Relaxed surfaces of C8Ta3Ti9O6K (P31m)

Miller indices refer to the conventional cell with roughly a = 5.3 Å, c = 13.5 Å. A slab's termination, or an adsorbate's site, needn't be the most stable one. Unless it was free, the lattice is the bulk crystal's, which may come from another functional.

A (0001) slab (8 C, 1 K, 6 O, 3 Ta and 9 Ti atoms), relaxed in r2SCAN with the first 8 atoms held:
27
Lattice="5.2841 0 0 -2.642 4.5761 0 0 0 27.396" pbc="T T F"
C 2.642 1.525 12.515
C 0 3.051 12.515
Ta 1.844 0 13.86
Ta -0.922 1.597 13.86
Ta 1.72 2.979 13.86
C 3.508 0 15.14
C 0.888 1.538 15.14
C -1.754 3.038 15.14
O 3.507 0 7.842
O 0.888 1.539 7.842
O -1.754 3.037 7.842
Ti 2.642 1.525 8.674
Ti 0 3.051 8.674
Ti 0 0 8.834
C 1.744 0 10.056
C -0.872 1.511 10.056
C 1.77 3.065 10.056
Ti 3.399 0 11.247
Ti 0.943 1.633 11.247
Ti -1.699 2.944 11.247
Ti 0 0 16.254
Ti 2.642 1.525 16.448
Ti 0 3.051 16.448
O 1.76 0 17.424
O -0.88 1.525 17.424
O 1.762 3.052 17.424
K 0 0 19.366
